Relaxed structures from a DFT study of the 1/2⟨111⟩ edge dislocation in Mo (Im-3m)

They can include metastable forms and reference structures, such as a clean host or a free molecule. Learned potentials proposed many of the starting structures, and made any amorphous part.

A clean dipole's atoms and cell (Mo609), relaxed in PBEsol:
609
Lattice="39.467 0 0 0.506 30.9929 -2.5555 0 0 7.6665" pbc="T T T"
Mo 4.135 15.514 -1.279
Mo 22.564 15.542 -1.275
Mo 6.75 15.653 -1.283
Mo 19.951 15.683 -1.27
Mo 9.375 15.778 -1.285
Mo 17.324 15.802 -1.268
Mo 12.021 15.857 -1.28
Mo 14.676 15.868 -1.273
Mo 33.083 19.524 -1.281
Mo 30.502 19.614 -1.288
Mo 35.664 19.596 -1.272
Mo 27.93 19.787 -1.277
Mo 38.238 19.759 -1.28
Mo 1.368 19.917 -1.288
Mo 25.333 19.946 -1.269
Mo 3.995 20.046 -1.291
Mo 22.705 20.077 -1.265
Mo 6.649 20.157 -1.291
Mo 9.321 20.244 -1.288
Mo 20.051 20.185 -1.264
Mo 12.005 20.295 -1.281
Mo 14.694 20.302 -1.274
Mo 17.379 20.263 -1.267
Mo 31.378 24.157 -1.325
Mo 28.461 24.296 -1.306
Mo 1.023 24.387 -1.263
Mo 25.668 24.42 -1.292
Mo 3.776 24.497 -1.275
Mo 22.918 24.533 -1.282
Mo 6.519 24.594 -1.278
Mo 20.179 24.627 -1.279
Mo 9.256 24.673 -1.278
Mo 11.988 24.722 -1.278
Mo 14.717 24.731 -1.278
Mo 17.445 24.697 -1.277
Mo 31.66 28.436 -1.282
Mo 34.502 28.426 -1.272
Mo 37.351 28.537 -1.271
Mo 28.808 28.565 -1.284
Mo 0.738 28.686 -1.27
Mo 25.952 28.724 -1.285
Mo 3.571 28.822 -1.273
Mo 6.387 28.946 -1.275
Mo 23.116 28.868 -1.284
Mo 20.302 28.997 -1.282
Mo 9.187 29.055 -1.276
Mo 11.969 29.131 -1.277
Mo 14.737 29.148 -1.28
Mo 17.51 29.097 -1.283
Mo 34.757 24.146 -1.234
Mo 37.691 24.27 -1.248
Mo 11.322 9.134 -0.059
Mo 3.917 0.016 0
Mo 6.748 0.149 -0.001
Mo 20.813 0.118 -0.001
Mo 9.573 0.274 -0.002
Mo 15.173 0.348 -0.001
Mo 17.982 0.254 0
Mo 12.379 0.355 -0.001
Mo 32.137 4.044 0
Mo 29.386 4.084 0.003
Mo 34.885 4.055 -0.002
Mo 37.641 4.112 -0.002
Mo 0.943 4.202 -0.004
Mo 26.623 4.165 0.004
Mo 3.727 4.311 -0.007
Mo 23.842 4.274 0.007
Mo 6.533 4.436 -0.014
Mo 21.037 4.404 0.013
Mo 9.385 4.587 -0.017
Mo 18.186 4.564 0.016
Mo 12.317 4.744 -0.001
Mo 15.257 4.734 -0.001
Mo 29.452 8.5 -0.006
Mo 32.159 8.466 -0.003
Mo 34.867 8.472 0.002
Mo 37.576 8.518 0.006
Mo 0.811 8.595 0.008
Mo 26.751 8.57 -0.008
Mo 3.506 8.693 0.006
Mo 24.059 8.665 -0.007
Mo 6.176 8.806 0.001
Mo 21.389 8.779 -0.001
Mo 8.799 8.944 -0.018
Mo 18.764 8.922 0.018
Mo 13.778 9.229 0.005
Mo 32.18 12.9 -0.006
Mo 34.853 12.907 0.004
Mo 26.867 13.047 -0.015
Mo 29.515 12.95 -0.013
Mo 37.517 12.968 0.01
Mo 0.697 13.07 0.012
Mo 3.324 13.197 0.01
Mo 24.241 13.173 -0.012
Mo 5.938 13.337 0.008
Mo 21.63 13.315 -0.007
Mo 8.543 13.486 0.005
Mo 19.028 13.47 -0.003
Mo 11.157 13.614 0.003
Mo 16.418 13.604 0
Mo 13.788 13.662 0.002
Mo 32.2 17.331 -0.002
Mo 34.834 17.341 -0.003
Mo 29.577 17.421 0.001
Mo 37.454 17.447 -0.005
Mo 0.593 17.594 -0.007
Mo 26.971 17.569 0.003
Mo 3.202 17.739 -0.01
Mo 24.368 17.721 0.008
Mo 5.825 17.871 -0.012
Mo 21.752 17.858 0.012
Mo 8.465 17.983 -0.011
Mo 19.118 17.975 0.014
Mo 11.123 18.061 -0.007
Mo 13.794 18.088 0.002
Mo 16.464 18.057 0.011
Mo 32.287 21.768 -0.037
Mo 34.72 21.793 0.049
Mo 29.803 21.943 -0.046
Mo 37.215 21.982 0.031
Mo 27.236 22.115 -0.009
Mo 39.808 22.133 0.002
Mo 24.591 22.247 0.003
Mo 2.998 22.252 -0.006
Mo 5.687 22.356 -0.008
Mo 8.387 22.441 -0.007
Mo 19.215 22.442 0.007
Mo 21.91 22.354 0.007
Mo 11.094 22.499 -0.004
Mo 13.803 22.52 0.001
Mo 16.511 22.5 0.004
Mo 33.561 26.213 -0.001
Mo 30.612 26.305 -0.012
Mo 36.512 26.337 0.017
Mo 27.719 26.48 -0.016
Mo 39.385 26.499 0.015
Mo 2.737 26.631 0.009
Mo 24.887 26.628 -0.012
Mo 5.528 26.745 0.004
Mo 8.302 26.843 0.002
Mo 22.092 26.75 -0.007
Mo 11.061 26.913 0.001
Mo 13.811 26.941 0
Mo 16.56 26.919 -0.003
Mo 19.318 26.851 -0.004
Mo 33.553 30.62 0
Mo 30.756 30.66 -0.001
Mo 36.353 30.673 0.002
Mo 27.939 30.775 0
Mo 39.171 30.788 0.001
Mo 2.535 30.921 0
Mo 25.104 30.917 0
Mo 16.238 9.118 0.06
Mo 11.103 6.805 1.228
Mo 29.412 24.248 1.243
Mo 31.203 1.846 1.28
Mo 33.972 1.839 1.277
Mo 28.425 1.917 1.282
Mo 36.747 1.897 1.275
Mo 0.074 1.997 1.275
Mo 25.625 2.03 1.282
Mo 2.885 2.117 1.273
Mo 5.711 2.248 1.27
Mo 22.804 2.164 1.284
Mo 19.96 2.314 1.285
Mo 8.559 2.394 1.27
Mo 11.413 2.53 1.272
Mo 17.1 2.473 1.281
Mo 14.255 2.563 1.279
Mo 28.508 6.308 1.277
Mo 31.238 6.26 1.277
Mo 33.966 6.254 1.277
Mo 36.697 6.289 1.278
Mo 25.773 6.387 1.279
Mo 39.432 6.359 1.278
Mo 2.706 6.451 1.276
Mo 23.031 6.489 1.284
Mo 5.454 6.557 1.268
Mo 20.272 6.606 1.297
Mo 8.231 6.671 1.252
Mo 17.45 6.738 1.312
Mo 14.413 6.843 1.296
Mo 28.593 10.744 1.265
Mo 31.275 10.69 1.271
Mo 33.963 10.681 1.278
Mo 36.651 10.717 1.285
Mo 25.927 10.834 1.263
Mo 39.328 10.793 1.29
Mo 2.521 10.896 1.291
Mo 5.159 11.019 1.289
Mo 23.282 10.95 1.266
Mo 20.664 11.089 1.271
Mo 7.766 11.165 1.283
Mo 10.343 11.339 1.272
Mo 18.079 11.262 1.282
Mo 15.505 11.416 1.287
Mo 12.922 11.451 1.274
Mo 31.306 15.132 1.271
Mo 33.96 15.114 1.277
Mo 28.664 15.219 1.268
Mo 36.611 15.171 1.284
Mo 26.043 15.349 1.271
Mo 39.243 15.284 1.284
Mo 2.393 15.42 1.28
Mo 23.433 15.493 1.278
Mo 5.006 15.561 1.275
Mo 20.823 15.637 1.284
Mo 7.624 15.697 1.272
Mo 10.255 15.811 1.272
Mo 18.202 15.767 1.287
Mo 12.906 15.87 1.278
Mo 15.56 15.853 1.284
Mo 33.945 19.531 1.28
Mo 31.362 19.57 1.268
Mo 36.524 19.642 1.283
Mo 28.788 19.724 1.273
Mo 39.1 19.816 1.272
Mo 26.202 19.898 1.284
Mo 2.24 19.962 1.266
Mo 23.584 20.036 1.289
Mo 4.877 20.086 1.264
Mo 7.538 20.189 1.265
Mo 18.272 20.241 1.29
Mo 20.938 20.152 1.292
Mo 10.214 20.266 1.27
Mo 12.901 20.302 1.277
Mo 15.59 20.294 1.284
Mo 32.44 24.141 1.257
Mo 35.757 24.176 1.328
Mo 38.632 24.311 1.303
Mo 1.943 24.425 1.287
Mo 26.592 24.38 1.258
Mo 4.691 24.53 1.279
Mo 23.833 24.497 1.271
Mo 7.432 24.623 1.277
Mo 21.092 24.598 1.276
Mo 10.167 24.693 1.277
Mo 12.898 24.73 1.278
Mo 15.626 24.724 1.278
Mo 18.356 24.677 1.278
Mo 32.607 28.42 1.276
Mo 29.762 28.513 1.273
Mo 35.449 28.452 1.283
Mo 38.304 28.586 1.285
Mo 1.684 28.733 1.285
Mo 26.902 28.672 1.27
Mo 24.059 28.822 1.271
Mo 4.511 28.865 1.282
Mo 7.322 28.985 1.28
Mo 21.238 28.956 1.273
Mo 10.117 29.085 1.28
Mo 12.892 29.144 1.278
Mo 15.66 29.138 1.275
Mo 18.438 29.068 1.273
Mo 4.659 4.351 2.546
Mo 7.478 4.482 2.54
Mo 10.35 4.644 2.538
Mo 27.65 8.543 2.548
Mo 24.955 8.631 2.548
Mo 9.652 8.999 2.524
Mo 12.148 9.189 2.505
Mo 30.401 12.928 2.544
Mo 27.748 13.011 2.541
Mo 25.114 13.128 2.543
Mo 22.498 13.266 2.547
Mo 38.324 17.494 2.55
Mo 1.462 17.644 2.548
Mo 4.075 17.784 2.545
Mo 6.702 17.911 2.543
Mo 9.349 18.014 2.546
Mo 33.092 21.755 2.549
Mo 30.631 21.869 2.495
Mo 28.103 22.064 2.538
Mo 3.892 22.288 2.549
Mo 6.587 22.386 2.548
Mo 9.289 22.464 2.549
Mo 28.676 26.423 2.539
Mo 25.826 26.582 2.542
Mo 23.021 26.712 2.547
Mo 4.861 0.061 2.555
Mo 21.759 0.07 2.555
Mo 7.691 0.193 2.554
Mo 18.924 0.211 2.555
Mo 10.51 0.309 2.553
Mo 16.107 0.325 2.556
Mo 13.31 0.364 2.555
Mo 33.053 4.042 2.555
Mo 27.546 4.135 2.559
Mo 30.304 4.065 2.558
Mo 35.803 4.069 2.554
Mo 38.562 4.139 2.553
Mo 1.869 4.237 2.551
Mo 24.772 4.235 2.562
Mo 21.976 4.358 2.567
Mo 19.143 4.506 2.571
Mo 16.249 4.682 2.567
Mo 13.3 4.77 2.556
Mo 30.354 8.485 2.551
Mo 33.062 8.463 2.554
Mo 35.77 8.484 2.559
Mo 38.478 8.541 2.562
Mo 1.71 8.626 2.563
Mo 4.4 8.729 2.561
Mo 22.274 8.739 2.552
Mo 7.058 8.848 2.553
Mo 19.63 8.871 2.564
Mo 17.065 9.044 2.602
Mo 14.582 9.217 2.591
Mo 33.071 12.896 2.553
Mo 35.743 12.922 2.562
Mo 38.401 12.999 2.566
Mo 1.574 13.11 2.567
Mo 4.197 13.242 2.565
Mo 6.806 13.386 2.562
Mo 19.895 13.418 2.552
Mo 9.412 13.534 2.561
Mo 12.032 13.641 2.558
Mo 17.29 13.564 2.554
Mo 14.665 13.654 2.557
Mo 33.078 17.322 2.553
Mo 30.449 17.381 2.555
Mo 35.71 17.368 2.552
Mo 27.838 17.517 2.558
Mo 25.237 17.672 2.562
Mo 22.625 17.814 2.567
Mo 19.999 17.939 2.57
Mo 17.351 18.035 2.568
Mo 12.012 18.076 2.551
Mo 14.685 18.084 2.561
Mo 35.547 21.846 2.615
Mo 38.068 22.037 2.574
Mo 1.222 22.176 2.554
Mo 25.477 22.207 2.556
Mo 22.806 22.32 2.562
Mo 20.114 22.415 2.563
Mo 11.997 22.511 2.553
Mo 14.706 22.518 2.557
Mo 17.413 22.484 2.561
Mo 34.543 26.238 2.556
Mo 31.603 26.252 2.555
Mo 37.477 26.393 2.572
Mo 0.862 26.545 2.569
Mo 3.67 26.67 2.562
Mo 6.454 26.779 2.559
Mo 20.241 26.82 2.55
Mo 9.223 26.87 2.557
Mo 11.979 26.928 2.557
Mo 14.727 26.94 2.554
Mo 17.478 26.901 2.552
Mo 31.691 30.636 2.556
Mo 34.484 30.628 2.556
Mo 28.881 30.731 2.555
Mo 37.29 30.707 2.557
Mo 0.647 30.832 2.556
Mo 26.05 30.868 2.555
Mo 3.479 30.965 2.555
Mo 32.126 1.836 3.835
Mo 29.353 1.888 3.837
Mo 34.895 1.852 3.831
Mo 37.676 1.927 3.831
Mo 1.009 2.035 3.83
Mo 26.561 1.989 3.837
Mo 23.747 2.118 3.839
Mo 3.825 2.159 3.828
Mo 6.658 2.295 3.825
Mo 20.911 2.262 3.84
Mo 9.511 2.444 3.826
Mo 18.054 2.422 3.839
Mo 15.202 2.549 3.837
Mo 12.361 2.557 3.827
Mo 29.419 6.287 3.832
Mo 32.147 6.253 3.832
Mo 34.876 6.261 3.833
Mo 37.608 6.309 3.833
Mo 0.878 6.388 3.833
Mo 26.685 6.358 3.834
Mo 3.621 6.485 3.83
Mo 23.946 6.453 3.837
Mo 6.374 6.594 3.818
Mo 21.195 6.566 3.847
Mo 9.171 6.711 3.804
Mo 12.101 6.837 3.788
Mo 29.486 10.721 3.822
Mo 32.171 10.682 3.828
Mo 34.86 10.688 3.836
Mo 37.545 10.738 3.843
Mo 0.75 10.824 3.846
Mo 26.814 10.801 3.819
Mo 3.403 10.935 3.847
Mo 24.161 10.909 3.82
Mo 21.534 11.04 3.824
Mo 6.032 11.064 3.844
Mo 8.629 11.221 3.835
Mo 18.937 11.2 3.833
Mo 11.203 11.385 3.827
Mo 16.365 11.372 3.843
Mo 13.784 11.46 3.835
Mo 32.19 15.116 3.828
Mo 34.845 15.125 3.835
Mo 29.542 15.183 3.823
Mo 37.491 15.204 3.84
Mo 0.649 15.328 3.838
Mo 26.915 15.303 3.825
Mo 24.303 15.445 3.831
Mo 3.264 15.467 3.834
Mo 5.878 15.607 3.829
Mo 21.694 15.59 3.838
Mo 8.499 15.739 3.826
Mo 19.077 15.727 3.842
Mo 11.137 15.837 3.829
Mo 16.443 15.831 3.842
Mo 13.791 15.873 3.836
Mo 32.221 19.538 3.825
Mo 34.804 19.557 3.839
Mo 29.644 19.664 3.825
Mo 37.38 19.699 3.836
Mo 27.067 19.845 3.837
Mo 0.498 19.869 3.825
Mo 3.117 20.005 3.821
Mo 24.46 19.992 3.844
Mo 5.762 20.122 3.82
Mo 21.823 20.115 3.847
Mo 8.428 20.219 3.821
Mo 19.162 20.215 3.847
Mo 11.109 20.283 3.828
Mo 13.798 20.304 3.835
Mo 16.485 20.281 3.842
Mo 33.666 24.14 3.848
Mo 30.385 24.196 3.787
Mo 27.523 24.339 3.808
Mo 2.861 24.462 3.839
Mo 24.749 24.459 3.824
Mo 5.605 24.563 3.833
Mo 8.344 24.65 3.833
Mo 22.005 24.566 3.83
Mo 11.078 24.71 3.833
Mo 13.808 24.733 3.833
Mo 16.536 24.713 3.834
Mo 19.267 24.654 3.833
Mo 33.555 28.418 3.836
Mo 30.713 28.469 3.829
Mo 36.399 28.49 3.838
Mo 27.855 28.618 3.826
Mo 39.255 28.637 3.841
Mo 2.628 28.778 3.84
Mo 25.004 28.774 3.826
Mo 5.45 28.906 3.837
Mo 22.176 28.913 3.828
Mo 8.256 29.022 3.835
Mo 19.369 29.034 3.829
Mo 11.044 29.111 3.835
Mo 16.584 29.121 3.829
Mo 13.815 29.15 3.832
Mo 18.401 6.69 3.861
Mo 15.481 6.827 3.879
Mo 36.736 24.224 3.871
Mo 39.565 24.349 3.854
Mo 22.705 0.021 5.11
Mo 5.805 0.105 5.11
Mo 8.633 0.235 5.109
Mo 19.868 0.165 5.11
Mo 11.446 0.337 5.109
Mo 17.043 0.293 5.111
Mo 14.241 0.362 5.11
Mo 33.969 4.046 5.11
Mo 28.466 4.107 5.114
Mo 31.221 4.052 5.112
Mo 36.721 4.088 5.109
Mo 25.698 4.199 5.116
Mo 39.485 4.17 5.108
Mo 2.797 4.273 5.105
Mo 22.911 4.315 5.12
Mo 5.594 4.392 5.1
Mo 8.428 4.532 5.095
Mo 20.093 4.453 5.126
Mo 17.222 4.624 5.127
Mo 11.324 4.698 5.099
Mo 14.273 4.766 5.108
Mo 28.55 8.52 5.104
Mo 31.256 8.473 5.107
Mo 33.965 8.466 5.111
Mo 36.673 8.499 5.115
Mo 25.853 8.599 5.103
Mo 39.379 8.567 5.118
Mo 2.609 8.659 5.118
Mo 23.165 8.701 5.105
Mo 5.291 8.766 5.115
Mo 20.507 8.823 5.113
Mo 7.934 8.895 5.102
Mo 17.91 8.978 5.141
Mo 10.495 9.065 5.064
Mo 12.977 9.223 5.084
Mo 31.29 12.911 5.102
Mo 33.963 12.898 5.112
Mo 36.631 12.942 5.119
Mo 28.63 12.978 5.097
Mo 39.283 13.033 5.123
Mo 25.989 13.086 5.097
Mo 2.45 13.153 5.122
Mo 23.369 13.218 5.101
Mo 5.068 13.288 5.12
Mo 7.674 13.437 5.117
Mo 20.762 13.366 5.106
Mo 18.16 13.519 5.109
Mo 10.284 13.577 5.115
Mo 15.543 13.634 5.112
Mo 12.91 13.657 5.113
Mo 33.956 17.326 5.109
Mo 31.323 17.351 5.11
Mo 36.583 17.404 5.107
Mo 28.707 17.467 5.113
Mo 39.192 17.544 5.105
Mo 26.104 17.621 5.116
Mo 2.331 17.692 5.102
Mo 4.949 17.828 5.1
Mo 23.498 17.768 5.121
Mo 7.582 17.949 5.099
Mo 20.877 17.9 5.125
Mo 10.235 18.04 5.102
Mo 18.236 18.007 5.124
Mo 12.903 18.085 5.11
Mo 15.575 18.073 5.119
Mo 31.457 21.809 5.054
Mo 33.892 21.759 5.136
Mo 28.958 22.009 5.081
Mo 38.932 22.086 5.12
Mo 2.108 22.215 5.107
Mo 26.359 22.163 5.108
Mo 4.789 22.323 5.104
Mo 23.7 22.285 5.116
Mo 7.486 22.415 5.103
Mo 21.012 22.386 5.118
Mo 10.191 22.484 5.106
Mo 12.9 22.518 5.11
Mo 15.608 22.511 5.114
Mo 18.314 22.465 5.117
Mo 32.589 26.218 5.113
Mo 35.536 26.283 5.122
Mo 29.64 26.363 5.094
Mo 38.434 26.448 5.127
Mo 26.77 26.533 5.095
Mo 1.802 26.589 5.122
Mo 4.6 26.708 5.117
Mo 23.953 26.671 5.101
Mo 7.378 26.812 5.114
Mo 21.165 26.786 5.105
Mo 10.143 26.894 5.113
Mo 12.895 26.938 5.112
Mo 15.643 26.932 5.109
Mo 18.397 26.878 5.107
Mo 32.622 30.622 5.112
Mo 35.417 30.646 5.113
Mo 29.82 30.692 5.11
Mo 38.23 30.746 5.112
Mo 26.995 30.821 5.111
Mo 1.591 30.876 5.112
Mo 24.158 30.965 5.111
Mo 15.411 9.177 5.167
Mo 36.373 21.915 5.159
Mo 33.049 1.833 6.389
Mo 30.279 1.864 6.392
Mo 35.82 1.871 6.386
Mo 27.494 1.951 6.393
Mo 38.607 1.96 6.387
Mo 1.946 2.075 6.385
Mo 24.687 2.073 6.393
Mo 4.767 2.203 6.382
Mo 21.859 2.212 6.395
Mo 7.607 2.344 6.38
Mo 19.008 2.368 6.395
Mo 10.464 2.492 6.384
Mo 16.15 2.517 6.392
Mo 13.307 2.566 6.385
Mo 27.597 6.331 6.389
Mo 30.329 6.271 6.388
Mo 33.056 6.251 6.388
Mo 35.786 6.273 6.388
Mo 38.52 6.332 6.389
Mo 1.792 6.419 6.388
Mo 24.86 6.419 6.391
Mo 4.536 6.52 6.383
Mo 22.115 6.527 6.398
Mo 7.298 6.633 6.368
Mo 19.34 6.647 6.413
Mo 10.126 6.757 6.352
Mo 13.185 6.845 6.371
Mo 16.476 6.79 6.435
Mo 30.38 10.703 6.379
Mo 33.067 10.679 6.386
Mo 35.756 10.7 6.393
Mo 27.703 10.77 6.375
Mo 38.437 10.763 6.4
Mo 1.636 10.859 6.402
Mo 25.043 10.87 6.375
Mo 4.282 10.976 6.401
Mo 22.406 10.994 6.378
Mo 6.901 11.112 6.397
Mo 19.799 11.142 6.385
Mo 9.487 11.282 6.386
Mo 17.224 11.322 6.397
Mo 12.062 11.425 6.383
Mo 14.646 11.446 6.396
Mo 33.075 15.111 6.386
Mo 35.729 15.145 6.393
Mo 30.423 15.154 6.38
Mo 38.368 15.242 6.395
Mo 27.789 15.259 6.379
Mo 1.522 15.373 6.393
Mo 25.173 15.396 6.384
